Relaxed structures from a DFT study of these cases:
- HfCl4 adsorbed on a full inhibitor layer of dichlorodimethylsilane (bound by SiMe2Cl2 → SiC2H6* + 2 Cl*; 2.0 per nm²) on bare W(110)
- the reaction HfCl4 → HfCl3* + Cl* at a full inhibitor layer of dichlorodimethylsilane (bound by SiMe2Cl2 → SiC2H6* + 2 Cl*; 2.0 per nm²) on bare W(110)
- the reaction W-[C2H6Si]* + HfCl4 → W-HfCl3* + [C2H6Si]Cl* at a full inhibitor layer of dichlorodimethylsilane (bound by SiMe2Cl2 → SiC2H6* + 2 Cl*; 2.0 per nm²) on bare W(110)
- HfCl4 adsorbed on a full inhibitor layer of dichlorodimethylsilane (bound by SiMe2Cl2 → SiC2H6* + 2 Cl*; 2.0 per nm²), less one molecule per cell, on bare W(110)
- the reaction HfCl4 → HfCl3* + Cl* at a full inhibitor layer of dichlorodimethylsilane (bound by SiMe2Cl2 → SiC2H6* + 2 Cl*; 2.0 per nm²), less one molecule per cell, on bare W(110)

They can include metastable forms and reference structures, such as a clean host or a free molecule. Learned potentials proposed many of the starting structures, and made any amorphous part.

A slab (C6Cl10H18HfSi3W84), relaxed in r2SCAN+rVV10 with the first 42 atoms held:
122
Lattice="12.9382 0 0 -5.9863 11.47 0 0 0 27.5" pbc="T T F"
W 3.862 0.273 6
W 11.586 0.819 6
W 6.373 1.365 6
W 1.159 1.912 6
W 8.883 2.458 6
W 3.669 3.004 6
W -1.545 3.55 6
W 6.179 4.096 6
W 0.965 4.643 6
W 8.69 5.189 6
W 3.476 5.735 6
W -1.738 6.281 6
W 5.986 6.827 6
W 0.772 7.374 6
W 8.497 7.92 6
W 3.283 8.466 6
W -1.931 9.012 6
W 5.793 9.558 6
W 0.579 10.104 6
W -4.635 10.651 6
W 3.09 11.197 6
W 0 0 8.235
W 7.724 0.546 8.235
W 2.51 1.092 8.235
W 10.235 1.639 8.235
W 5.021 2.185 8.235
W -0.193 2.731 8.235
W 7.531 3.277 8.235
W 2.317 3.823 8.235
W 10.042 4.37 8.235
W 4.828 4.916 8.235
W -0.386 5.462 8.235
W 7.338 6.008 8.235
W 2.124 6.554 8.235
W -3.09 7.101 8.235
W 4.635 7.647 8.235
W -0.579 8.193 8.235
W 7.145 8.739 8.235
W 1.931 9.285 8.235
W -3.283 9.832 8.235
W 4.441 10.378 8.235
W -0.772 10.924 8.235
W -1.528 3.543 10.443
W 3.869 0.268 10.48
W 11.572 0.805 10.488
W 6.385 1.369 10.465
W 1.151 1.905 10.479
W 8.879 2.44 10.45
W 3.653 3.007 10.453
W 6.158 4.101 10.476
W 0.971 4.636 10.451
W 8.686 5.179 10.469
W 3.474 5.736 10.476
W -1.741 6.279 10.471
W 5.997 6.833 10.457
W 0.774 7.379 10.482
W 8.507 7.929 10.492
W 3.293 8.484 10.468
W -1.927 9.01 10.486
W 5.795 9.562 10.489
W 0.582 10.121 10.471
W -4.638 10.641 10.472
W 3.081 11.188 10.492
W 2.491 1.122 12.619
W 10.222 1.596 12.626
W -0.194 2.816 12.626
W 10.066 4.323 12.591
W 4.829 4.901 12.591
W -0.418 5.438 12.65
W 2.132 6.542 12.554
W -0.57 8.201 12.608
W 7.125 8.707 12.613
W -0.791 10.96 12.636
W 0.007 0.015 12.696
W 7.714 0.551 12.708
W 5.016 2.197 12.72
W 7.531 3.277 12.696
W 2.296 3.805 12.732
W 7.351 6.019 12.688
W -3.065 7.018 12.673
W 4.682 7.649 12.656
W 1.91 9.279 12.689
W -3.277 9.851 12.724
W 4.386 10.306 12.728
Cl 11.935 1.572 14.574
Si 8.492 4.557 14.639
H 2.145 4.801 14.611
Cl -1.273 6.848 14.592
Cl -5.116 9.944 14.598
Si 3.461 2.384 14.692
H 6.991 6.802 14.709
Cl -1.731 10.101 14.738
H 1.903 11.412 14.731
Si 6.517 2.265 14.806
Cl 4.276 6.823 14.959
Cl 1.584 8.763 15.137
Cl 4.507 10.268 15.24
C 2.551 3.982 15.269
C 7.587 6.091 15.332
C 7.397 0.689 15.406
H 8.327 6.726 15.825
H 1.701 3.663 15.874
H 3.255 4.535 15.894
H 6.694 0.068 15.968
H 10.571 4.425 16.005
H 8.212 0.984 16.074
H 9.657 2.924 16.117
C 9.563 4.011 16.099
H 6.863 5.734 16.069
H 2.196 0.964 16.277
C 3.199 1.404 16.289
H 3.918 0.596 16.408
H 5.561 3.994 16.387
C 6.146 3.076 16.481
Hf 3.51 8.546 16.85
H 7.066 3.304 17.023
H 9.142 4.36 17.045
H 3.258 2.074 17.149
H 5.584 2.376 17.104
Cl 2.384 6.706 17.775
Cl 5.637 8.231 17.782
Cl 2.664 10.231 18.218

A slab (C6Cl10H18HfSi3W84), relaxed in r2SCAN+rVV10 with the first 42 atoms held:
122
Lattice="12.9382 0 0 -5.9863 11.47 0 0 0 27.5" pbc="T T F"
W 3.862 0.273 6
W 11.586 0.819 6
W 6.373 1.365 6
W 1.159 1.912 6
W 8.883 2.458 6
W 3.669 3.004 6
W -1.545 3.55 6
W 6.179 4.096 6
W 0.965 4.643 6
W 8.69 5.189 6
W 3.476 5.735 6
W -1.738 6.281 6
W 5.986 6.827 6
W 0.772 7.374 6
W 8.497 7.92 6
W 3.283 8.466 6
W -1.931 9.012 6
W 5.793 9.558 6
W 0.579 10.104 6
W -4.635 10.651 6
W 3.09 11.197 6
W 0 0 8.235
W 7.724 0.546 8.235
W 2.51 1.092 8.235
W 10.235 1.639 8.235
W 5.021 2.185 8.235
W -0.193 2.731 8.235
W 7.531 3.277 8.235
W 2.317 3.823 8.235
W 10.042 4.37 8.235
W 4.828 4.916 8.235
W -0.386 5.462 8.235
W 7.338 6.008 8.235
W 2.124 6.554 8.235
W -3.09 7.101 8.235
W 4.635 7.647 8.235
W -0.579 8.193 8.235
W 7.145 8.739 8.235
W 1.931 9.285 8.235
W -3.283 9.832 8.235
W 4.441 10.378 8.235
W -0.772 10.924 8.235
W -1.531 3.537 10.437
W 5.99 6.833 10.449
W 3.871 0.262 10.474
W 11.571 0.809 10.489
W 6.388 1.371 10.461
W 1.154 1.904 10.472
W 8.889 2.458 10.454
W 3.658 3.003 10.457
W 6.168 4.099 10.48
W 0.976 4.656 10.478
W 8.682 5.175 10.466
W 3.473 5.732 10.482
W -1.733 6.284 10.472
W 0.783 7.378 10.503
W 8.501 7.927 10.479
W 3.287 8.471 10.487
W -1.928 9.014 10.463
W 5.792 9.566 10.484
W 0.571 10.102 10.484
W -4.639 10.646 10.462
W 3.08 11.195 10.484
W 7.712 0.575 12.643
W 2.519 1.099 12.609
W 10.211 1.612 12.627
W -0.177 2.796 12.618
W 10.07 4.379 12.614
W 4.826 4.903 12.579
W -0.43 5.392 12.631
W -3.093 7.044 12.604
W 4.667 7.674 12.634
W 7.112 8.71 12.605
W -0.762 10.966 12.616
W 0.024 0.016 12.689
W 5.04 2.195 12.733
W 7.512 3.288 12.729
W 2.318 3.772 12.728
W 7.309 6.023 12.684
W 2.154 6.558 12.689
W -0.63 8.183 12.672
W 1.928 9.36 12.697
W -3.289 9.823 12.693
W 4.398 10.327 12.738
Cl 11.963 1.576 14.569
Cl 0.287 6.625 14.562
Cl -1.542 9.717 14.6
Cl -5.047 9.937 14.591
Si 3.479 2.267 14.72
H 2.125 4.612 14.672
Si 8.546 4.61 14.661
H 7.022 6.871 14.657
Cl 3.845 6.846 14.822
Si 6.34 2.619 14.946
H 7.746 0.531 15.243
Cl 1.646 9.339 15.197
Cl 4.657 10.268 15.236
C 2.533 3.811 15.342
C 7.698 6.219 15.274
H 8.465 6.905 15.643
C 7.116 1.174 15.875
H 1.669 3.451 15.904
H 3.181 4.391 16.002
H 9.851 3.024 16.071
H 5.332 4.684 16.06
H 7.047 5.938 16.102
H 3.877 0.27 16.197
H 2.191 0.806 16.248
C 3.231 1.146 16.221
C 9.461 4.032 16.209
H 6.371 0.521 16.339
C 5.796 3.749 16.377
H 10.303 4.704 16.394
H 7.769 1.552 16.668
Hf 3.451 8.703 16.843
H 5.086 3.214 17.014
H 6.647 3.988 17.018
H 3.415 1.7 17.145
H 8.816 4.05 17.091
Cl 5.547 7.956 17.596
Cl 2.101 6.984 17.702
Cl 2.966 10.402 18.345

A slab (C6Cl6H18Si3W84), relaxed in r2SCAN+rVV10 with the first 42 atoms held:
117
Lattice="12.9382 0 0 -5.9863 11.47 0 0 0 25" pbc="T T F"
W 3.862 0.273 6
W 11.586 0.819 6
W 6.373 1.365 6
W 1.159 1.912 6
W 8.883 2.458 6
W 3.669 3.004 6
W -1.545 3.55 6
W 6.179 4.096 6
W 0.965 4.643 6
W 8.69 5.189 6
W 3.476 5.735 6
W -1.738 6.281 6
W 5.986 6.827 6
W 0.772 7.374 6
W 8.497 7.92 6
W 3.283 8.466 6
W -1.931 9.012 6
W 5.793 9.558 6
W 0.579 10.104 6
W -4.635 10.651 6
W 3.09 11.197 6
W 0 0 8.235
W 7.724 0.546 8.235
W 2.51 1.092 8.235
W 10.235 1.639 8.235
W 5.021 2.185 8.235
W -0.193 2.731 8.235
W 7.531 3.277 8.235
W 2.317 3.823 8.235
W 10.042 4.37 8.235
W 4.828 4.916 8.235
W -0.386 5.462 8.235
W 7.338 6.008 8.235
W 2.124 6.554 8.235
W -3.09 7.101 8.235
W 4.635 7.647 8.235
W -0.579 8.193 8.235
W 7.145 8.739 8.235
W 1.931 9.285 8.235
W -3.283 9.832 8.235
W 4.441 10.378 8.235
W -0.772 10.924 8.235
W -1.536 3.546 10.445
W 3.869 0.271 10.454
W 11.582 0.81 10.493
W 6.39 1.374 10.466
W 1.15 1.899 10.467
W 8.891 2.458 10.46
W 3.66 3.007 10.463
W 6.17 4.096 10.466
W 0.981 4.649 10.481
W 8.69 5.187 10.481
W 3.471 5.726 10.484
W -1.733 6.272 10.461
W 5.984 6.824 10.458
W 0.768 7.375 10.503
W 8.508 7.912 10.473
W 3.277 8.459 10.475
W -1.932 9.009 10.488
W 5.79 9.566 10.474
W 0.578 10.111 10.483
W -4.64 10.645 10.461
W 3.085 11.2 10.477
W 2.494 1.017 12.605
W 10.225 1.63 12.636
W -0.187 2.803 12.609
W 10.073 4.432 12.618
W 4.795 4.898 12.627
W 4.608 7.656 12.608
W -0.588 8.153 12.624
W 7.069 8.751 12.584
W -0.759 10.933 12.638
W 0.012 0.028 12.722
W 7.77 0.625 12.676
W 5.051 2.188 12.708
W 7.527 3.307 12.718
W 2.315 3.715 12.714
W -0.403 5.395 12.658
W 7.286 6.054 12.672
W 2.126 6.524 12.71
W -3.099 7.103 12.7
W 1.96 9.37 12.66
W -3.266 9.844 12.659
W 4.375 10.311 12.666
Cl 0.174 9.555 14.539
Cl 11.904 1.703 14.622
Si 8.477 4.658 14.64
Cl 4.005 6.395 14.621
H 6.871 6.852 14.617
Cl 6.187 10.015 14.6
Si 3.522 2.102 14.709
Cl 0.467 6.397 14.702
H 2.118 4.374 14.776
Cl -3.172 8.53 14.801
H 7.955 0.173 14.927
Si 6.474 2.361 14.851
C 7.42 6.126 15.278
C 2.573 3.593 15.429
C 7.421 0.884 15.592
H 6.642 5.708 15.917
H 8.078 6.777 15.855
H -1.979 11.453 15.947
H 1.73 3.187 15.992
C 3.375 0.854 16.125
H 9.838 3.174 16.118
H 3.21 4.178 16.096
H 6.763 0.267 16.21
H 2.339 0.507 16.185
H 8.211 1.299 16.227
C 9.484 4.204 16.177
H 10.359 4.857 16.234
H 5.393 4.139 16.297
C 5.996 3.247 16.466
H 6.883 3.53 17.038
H 3.632 1.302 17.089
H 5.421 2.565 17.098
H 8.901 4.339 17.092

A slab (C6Cl10H18HfSi3W84), relaxed in r2SCAN+rVV10 with the first 42 atoms held:
122
Lattice="12.9382 0 0 -5.9863 11.47 0 0 0 27.5" pbc="T T F"
W 3.862 0.273 6
W 11.586 0.819 6
W 6.373 1.365 6
W 1.159 1.912 6
W 8.883 2.458 6
W 3.669 3.004 6
W -1.545 3.55 6
W 6.179 4.096 6
W 0.965 4.643 6
W 8.69 5.189 6
W 3.476 5.735 6
W -1.738 6.281 6
W 5.986 6.827 6
W 0.772 7.374 6
W 8.497 7.92 6
W 3.283 8.466 6
W -1.931 9.012 6
W 5.793 9.558 6
W 0.579 10.104 6
W -4.635 10.651 6
W 3.09 11.197 6
W 0 0 8.235
W 7.724 0.546 8.235
W 2.51 1.092 8.235
W 10.235 1.639 8.235
W 5.021 2.185 8.235
W -0.193 2.731 8.235
W 7.531 3.277 8.235
W 2.317 3.823 8.235
W 10.042 4.37 8.235
W 4.828 4.916 8.235
W -0.386 5.462 8.235
W 7.338 6.008 8.235
W 2.124 6.554 8.235
W -3.09 7.101 8.235
W 4.635 7.647 8.235
W -0.579 8.193 8.235
W 7.145 8.739 8.235
W 1.931 9.285 8.235
W -3.283 9.832 8.235
W 4.441 10.378 8.235
W -0.772 10.924 8.235
W -1.53 3.542 10.445
W 3.868 0.269 10.471
W 11.577 0.808 10.487
W 6.389 1.375 10.455
W 1.151 1.907 10.481
W 8.883 2.444 10.452
W 3.649 3.006 10.451
W 6.16 4.099 10.47
W 0.976 4.639 10.459
W 8.682 5.177 10.468
W 3.474 5.733 10.475
W -1.73 6.292 10.483
W 5.993 6.832 10.462
W 0.767 7.363 10.492
W 8.499 7.924 10.48
W 3.289 8.476 10.475
W -1.928 9.002 10.498
W 5.794 9.562 10.495
W 0.565 10.094 10.488
W -4.637 10.64 10.468
W 3.09 11.203 10.471
W 2.5 1.117 12.612
W 10.226 1.587 12.628
W -0.186 2.801 12.632
W 10.055 4.307 12.597
W 4.834 4.908 12.578
W -0.449 5.415 12.637
W 2.08 6.554 12.597
W -3.086 7.006 12.632
W 7.138 8.707 12.62
W 1.951 9.346 12.589
W -0.771 10.991 12.595
W 0.014 0.007 12.706
W 7.72 0.546 12.708
W 5.015 2.202 12.716
W 7.517 3.263 12.695
W 2.301 3.829 12.733
W 7.344 6.008 12.693
W 4.68 7.641 12.666
W -3.284 9.85 12.675
W 4.392 10.316 12.728
W -0.605 8.173 12.848
Cl 11.947 1.538 14.576
H 2.266 4.803 14.629
Cl -1.477 6.649 14.647
Cl 1.353 8.065 14.593
Cl -1.537 9.844 14.622
Cl -5.087 9.939 14.62
Si 3.458 2.362 14.687
Si 8.443 4.464 14.658
H 7.097 6.781 14.738
H 1.791 11.312 14.74
Si 6.507 2.23 14.807
Cl 4.479 7.08 15.149
C 2.677 4.001 15.311
Cl 4.368 10.304 15.279
C 7.333 0.616 15.419
C 7.646 6.045 15.373
H 3.436 4.556 15.87
H 8.434 6.633 15.85
H 6.587 0.038 15.973
H 1.845 3.748 15.971
H 10.564 4.253 15.961
H 8.152 0.872 16.096
H 9.599 2.788 16.089
C 9.543 3.879 16.082
H 6.911 5.737 16.121
H 3.775 0.393 16.227
H 2.099 0.957 16.208
C 3.145 1.282 16.21
H 5.61 3.978 16.408
C 6.147 3.031 16.493
H 9.166 4.234 17.044
H 3.309 1.854 17.126
H 5.539 2.348 17.093
H 7.067 3.205 17.057
Hf 4.409 8.59 17.11
Cl 6.366 9.463 17.985
Cl 2.52 9.557 18.053
Cl 4.364 6.57 18.315

A slab (C6Cl10H18HfSi3W84), relaxed in r2SCAN+rVV10 with the first 42 atoms held:
122
Lattice="12.9382 0 0 -5.9863 11.47 0 0 0 27.5" pbc="T T F"
W 3.862 0.273 6
W 11.586 0.819 6
W 6.373 1.365 6
W 1.159 1.912 6
W 8.883 2.458 6
W 3.669 3.004 6
W -1.545 3.55 6
W 6.179 4.096 6
W 0.965 4.643 6
W 8.69 5.189 6
W 3.476 5.735 6
W -1.738 6.281 6
W 5.986 6.827 6
W 0.772 7.374 6
W 8.497 7.92 6
W 3.283 8.466 6
W -1.931 9.012 6
W 5.793 9.558 6
W 0.579 10.104 6
W -4.635 10.651 6
W 3.09 11.197 6
W 0 0 8.235
W 7.724 0.546 8.235
W 2.51 1.092 8.235
W 10.235 1.639 8.235
W 5.021 2.185 8.235
W -0.193 2.731 8.235
W 7.531 3.277 8.235
W 2.317 3.823 8.235
W 10.042 4.37 8.235
W 4.828 4.916 8.235
W -0.386 5.462 8.235
W 7.338 6.008 8.235
W 2.124 6.554 8.235
W -3.09 7.101 8.235
W 4.635 7.647 8.235
W -0.579 8.193 8.235
W 7.145 8.739 8.235
W 1.931 9.285 8.235
W -3.283 9.832 8.235
W 4.441 10.378 8.235
W -0.772 10.924 8.235
W -1.53 3.543 10.444
W 3.868 0.268 10.471
W 11.577 0.808 10.486
W 6.389 1.375 10.455
W 1.151 1.907 10.48
W 8.883 2.445 10.451
W 3.649 3.005 10.452
W 6.161 4.099 10.469
W 0.977 4.639 10.458
W 8.682 5.177 10.468
W 3.474 5.733 10.475
W -1.729 6.292 10.483
W 5.993 6.832 10.462
W 0.768 7.363 10.491
W 8.498 7.925 10.479
W 3.289 8.476 10.475
W -1.928 9.002 10.498
W 5.793 9.562 10.495
W 0.564 10.094 10.488
W -4.638 10.64 10.468
W 3.089 11.204 10.472
W 2.502 1.116 12.611
W 10.225 1.588 12.627
W -0.186 2.802 12.63
W 10.057 4.308 12.597
W 4.835 4.908 12.577
W -0.447 5.413 12.636
W 2.08 6.554 12.597
W -3.086 7.008 12.63
W 7.136 8.707 12.62
W 1.949 9.347 12.589
W -0.771 10.991 12.594
W 0.014 0.006 12.706
W 7.719 0.547 12.704
W 5.017 2.201 12.715
W 7.516 3.263 12.696
W 2.303 3.828 12.731
W 7.345 6.008 12.694
W 4.68 7.642 12.667
W -3.285 9.85 12.676
W 4.389 10.318 12.728
W -0.606 8.173 12.847
Cl 11.954 1.54 14.575
H 2.274 4.804 14.631
Cl -1.479 6.643 14.644
Cl 1.354 8.061 14.591
Cl -1.537 9.839 14.621
Cl -5.092 9.937 14.621
Si 3.46 2.36 14.687
Si 8.447 4.46 14.66
H 7.103 6.78 14.741
H 1.776 11.323 14.749
Si 6.501 2.239 14.813
Cl 4.49 7.086 15.154
C 2.681 4 15.312
Cl 4.369 10.309 15.275
C 7.32 0.625 15.431
C 7.655 6.044 15.375
H 8.445 6.632 15.847
H 3.439 4.552 15.874
H 6.573 0.047 15.983
H 1.846 3.747 15.97
H 10.555 4.256 15.983
H 8.139 0.878 16.11
H 9.606 2.779 16.083
C 9.538 3.868 16.089
H 6.923 5.737 16.127
H 3.767 0.388 16.224
H 2.092 0.954 16.201
C 3.138 1.277 16.206
H 5.606 4.003 16.397
C 6.134 3.052 16.491
H 3.301 1.848 17.123
H 5.516 2.378 17.09
H 7.05 3.221 17.063
H 9.148 4.21 17.051
Hf 4.412 8.601 17.111
Cl 2.494 9.531 18.03
Cl 6.34 9.523 18.002
Cl 4.408 6.585 18.324

A slab (C6Cl10H18HfSi3W84), relaxed in r2SCAN+rVV10 with the first 42 atoms held:
122
Lattice="12.9382 0 0 -5.9863 11.47 0 0 0 27.5" pbc="T T F"
W 3.862 0.273 6
W 11.586 0.819 6
W 6.373 1.365 6
W 1.159 1.912 6
W 8.883 2.458 6
W 3.669 3.004 6
W -1.545 3.55 6
W 6.179 4.096 6
W 0.965 4.643 6
W 8.69 5.189 6
W 3.476 5.735 6
W -1.738 6.281 6
W 5.986 6.827 6
W 0.772 7.374 6
W 8.497 7.92 6
W 3.283 8.466 6
W -1.931 9.012 6
W 5.793 9.558 6
W 0.579 10.104 6
W -4.635 10.651 6
W 3.09 11.197 6
W 0 0 8.235
W 7.724 0.546 8.235
W 2.51 1.092 8.235
W 10.235 1.639 8.235
W 5.021 2.185 8.235
W -0.193 2.731 8.235
W 7.531 3.277 8.235
W 2.317 3.823 8.235
W 10.042 4.37 8.235
W 4.828 4.916 8.235
W -0.386 5.462 8.235
W 7.338 6.008 8.235
W 2.124 6.554 8.235
W -3.09 7.101 8.235
W 4.635 7.647 8.235
W -0.579 8.193 8.235
W 7.145 8.739 8.235
W 1.931 9.285 8.235
W -3.283 9.832 8.235
W 4.441 10.378 8.235
W -0.772 10.924 8.235
W 3.862 0.279 10.427
W 8.689 5.19 10.44
W 3.481 5.732 10.448
W 11.586 0.822 10.489
W 6.369 1.381 10.484
W 1.159 1.911 10.457
W 8.88 2.442 10.486
W 3.681 2.997 10.496
W -1.55 3.553 10.453
W 6.192 4.09 10.466
W 0.97 4.638 10.462
W -1.727 6.308 10.473
W 5.965 6.827 10.472
W 0.764 7.384 10.475
W 8.494 7.921 10.485
W 3.286 8.449 10.49
W -1.935 9.024 10.481
W 5.795 9.559 10.485
W 0.587 10.108 10.458
W -4.626 10.662 10.471
W 3.092 11.198 10.49
W -0.167 2.806 12.625
W 2.283 3.748 12.623
W 10.096 4.426 12.588
W -0.382 5.459 12.607
W 2.122 6.465 12.617
W 1.911 9.299 12.631
W -3.248 9.877 12.638
W 4.442 10.375 12.64
W -0.749 10.989 12.606
W 0.024 0.018 12.659
W 2.503 1.068 12.739
W 10.249 1.633 12.668
W 5.011 2.194 12.707
W 7.554 3.256 12.665
W 4.81 4.876 12.7
W 7.326 6.021 12.664
W -3.117 7.041 12.665
W 4.621 7.664 12.679
W 7.135 8.735 12.672
W 7.714 0.549 12.769
W -0.569 8.319 12.75
Cl 3.722 6.181 14.521
Cl 11.331 0.12 14.565
H 8.39 2.797 14.558
Cl 11.049 3.172 14.565
Cl 0.381 6.696 14.567
Cl -2.317 8.418 14.552
Cl 3.455 9.165 14.598
Si 6.509 4.724 14.702
H 6.832 9.414 14.675
Si 8.034 7.015 14.787
Si 1.989 1.521 15.18
C 7.883 3.528 15.223
Cl 8.017 0.393 15.255
C 7.256 8.653 15.377
Hf -0.399 11.416 15.393
H 3.472 3.538 15.481
H 8.687 4.16 15.594
H 1.756 3.868 15.829
H 7.481 2.908 16.02
C 2.574 3.145 15.953
H 6.402 8.406 16.017
H 7.998 9.209 15.957
H 9.804 5.83 16.128
H -0.256 1.8 16.267
Cl -2.778 11.216 16.284
H 0.253 0.105 16.38
C 0.599 1.136 16.403
C 5.802 5.18 16.412
C 8.974 6.503 16.351
H 5.637 6.252 16.532
H 4.857 4.674 16.605
Cl 0.126 9.479 16.635
Cl 5.49 1.898 16.746
H -3.552 7.397 16.822
H 2.754 3.035 17.024
H 8.316 6.024 17.078
H 6.51 4.845 17.171
H 1.016 1.332 17.394

A slab (C4Cl8H12HfSi2W84), relaxed in r2SCAN+rVV10 with the first 42 atoms held:
111
Lattice="12.9382 0 0 -5.9863 11.47 0 0 0 25" pbc="T T F"
W 3.862 0.273 6
W 11.586 0.819 6
W 6.373 1.365 6
W 1.159 1.912 6
W 8.883 2.458 6
W 3.669 3.004 6
W -1.545 3.55 6
W 6.179 4.096 6
W 0.965 4.643 6
W 8.69 5.189 6
W 3.476 5.735 6
W -1.738 6.281 6
W 5.986 6.827 6
W 0.772 7.374 6
W 8.497 7.92 6
W 3.283 8.466 6
W -1.931 9.012 6
W 5.793 9.558 6
W 0.579 10.104 6
W -4.635 10.651 6
W 3.09 11.197 6
W 0 0 8.235
W 7.724 0.546 8.235
W 2.51 1.092 8.235
W 10.235 1.639 8.235
W 5.021 2.185 8.235
W -0.193 2.731 8.235
W 7.531 3.277 8.235
W 2.317 3.823 8.235
W 10.042 4.37 8.235
W 4.828 4.916 8.235
W -0.386 5.462 8.235
W 7.338 6.008 8.235
W 2.124 6.554 8.235
W -3.09 7.101 8.235
W 4.635 7.647 8.235
W -0.579 8.193 8.235
W 7.145 8.739 8.235
W 1.931 9.285 8.235
W -3.283 9.832 8.235
W 4.441 10.378 8.235
W -0.772 10.924 8.235
W -1.532 3.556 10.444
W 6.166 4.094 10.448
W 0.577 10.117 10.437
W 3.858 0.277 10.486
W 11.58 0.807 10.493
W 6.38 1.369 10.476
W 1.152 1.916 10.478
W 8.895 2.446 10.472
W 3.647 2.999 10.463
W 0.969 4.648 10.472
W 8.69 5.197 10.472
W 3.481 5.749 10.468
W -1.733 6.272 10.487
W 5.994 6.833 10.458
W 0.763 7.374 10.476
W 8.503 7.928 10.466
W 3.286 8.463 10.475
W -1.941 9.003 10.502
W 5.771 9.553 10.46
W -4.631 10.666 10.503
W 3.084 11.194 10.473
W 10.206 1.633 12.601
W -0.195 2.788 12.638
W 2.367 3.843 12.597
W 4.843 4.891 12.601
W -0.421 5.41 12.633
W 7.345 5.973 12.569
W -0.522 8.243 12.64
W 7.174 8.759 12.613
W 1.919 9.271 12.611
W -0.763 10.915 12.624
W 6.898 11.416 12.614
W 7.704 0.539 12.686
W 5.026 2.229 12.653
W 7.547 3.293 12.693
W 9.993 4.344 12.674
W 2.161 6.561 12.726
W -3.095 7.033 12.738
W 4.706 7.615 12.689
W -3.282 9.832 12.676
W 2.539 1.146 12.753
W 4.401 10.362 12.778
Cl 0.659 1.327 14.559
Cl -1.246 6.886 14.56
Cl -4.224 8.426 14.595
Cl -2.379 11.199 14.612
Si 6.583 2.292 14.792
H 1.782 11.382 14.758
Si 8.768 3.795 14.916
Hf 2.973 8.495 15.07
Cl 2.016 6.16 15.201
Cl 5.115 7.248 15.163
Cl 4.503 10.489 15.308
C 7.231 0.634 15.426
H 10.053 1.704 15.562
H 7.567 5.906 15.603
H 6.402 0.038 15.811
C 9.783 2.654 16.033
H 5.341 4.046 16.064
C 8.28 5.216 16.062
H 7.951 0.786 16.234
C 5.636 3.013 16.257
H 10.714 3.179 16.269
H 9.163 5.794 16.35
H 4.729 2.425 16.424
Cl 1.547 9.115 16.855
H 9.279 2.435 16.98
H 7.824 4.83 16.978
H 6.234 2.973 17.173

A slab (C4Cl8H12HfSi2W84), relaxed in r2SCAN+rVV10 with the first 42 atoms held:
111
Lattice="12.9382 0 0 -5.9863 11.47 0 0 0 25" pbc="T T F"
W 3.862 0.273 6
W 11.586 0.819 6
W 6.373 1.365 6
W 1.159 1.912 6
W 8.883 2.458 6
W 3.669 3.004 6
W -1.545 3.55 6
W 6.179 4.096 6
W 0.965 4.643 6
W 8.69 5.189 6
W 3.476 5.735 6
W -1.738 6.281 6
W 5.986 6.827 6
W 0.772 7.374 6
W 8.497 7.92 6
W 3.283 8.466 6
W -1.931 9.012 6
W 5.793 9.558 6
W 0.579 10.104 6
W -4.635 10.651 6
W 3.09 11.197 6
W 0 0 8.235
W 7.724 0.546 8.235
W 2.51 1.092 8.235
W 10.235 1.639 8.235
W 5.021 2.185 8.235
W -0.193 2.731 8.235
W 7.531 3.277 8.235
W 2.317 3.823 8.235
W 10.042 4.37 8.235
W 4.828 4.916 8.235
W -0.386 5.462 8.235
W 7.338 6.008 8.235
W 2.124 6.554 8.235
W -3.09 7.101 8.235
W 4.635 7.647 8.235
W -0.579 8.193 8.235
W 7.145 8.739 8.235
W 1.931 9.285 8.235
W -3.283 9.832 8.235
W 4.441 10.378 8.235
W -0.772 10.924 8.235
W 3.657 2.992 10.446
W -4.619 10.638 10.45
W 3.868 0.275 10.474
W 11.57 0.823 10.472
W 6.378 1.37 10.485
W 1.18 1.913 10.456
W 8.89 2.449 10.463
W -1.533 3.545 10.455
W 6.162 4.112 10.465
W 0.959 4.636 10.468
W 8.688 5.183 10.484
W 3.468 5.731 10.471
W -1.757 6.275 10.46
W 5.999 6.839 10.472
W 0.768 7.376 10.483
W 8.495 7.911 10.498
W 3.289 8.465 10.469
W -1.932 9.011 10.504
W 5.799 9.561 10.475
W 0.575 10.114 10.485
W 3.082 11.194 10.487
W 4.985 2.181 12.63
W -0.225 2.735 12.61
W 10.048 4.417 12.627
W 4.798 4.919 12.591
W -0.398 5.457 12.646
W 2.133 6.533 12.631
W 4.58 7.612 12.611
W -0.578 8.126 12.606
W -3.252 9.822 12.629
W -5.885 11.439 12.555
W 7.77 0.587 12.692
W 2.525 1.116 12.681
W 10.272 1.602 12.711
W 7.524 3.283 12.693
W 2.294 3.769 12.661
W 7.299 6.05 12.702
W -3.118 7.059 12.729
W 7.087 8.767 12.728
W 1.907 9.265 12.698
W 4.42 10.451 12.673
W -0.739 10.977 12.695
Cl 1.35 5.237 14.594
Cl 3.678 9.007 14.588
Cl 0.154 9.425 14.568
Si 6.595 2.091 14.686
Si 8.438 4.505 14.688
H 6.627 6.535 14.683
Cl -2.95 8.463 14.76
H 2.229 11.438 14.805
Cl 1.313 0.423 14.912
Cl 11.582 2.333 14.902
Hf 5.797 11.249 15.048
C 7.284 5.893 15.314
Cl 6.832 9.011 15.31
C 7.63 0.678 15.426
H 6.562 5.355 15.936
H 7.86 6.587 15.928
H 8.393 1.156 16.044
H 4.982 3.519 15.966
H 6.991 0.057 16.057
C 5.591 2.643 16.189
H 9.529 2.99 16.401
C 9.171 4.015 16.365
H 4.923 1.834 16.496
H 10.013 4.671 16.602
H 6.26 2.863 17.029
H 8.41 4.156 17.138
Cl 4.607 11.304 17.101
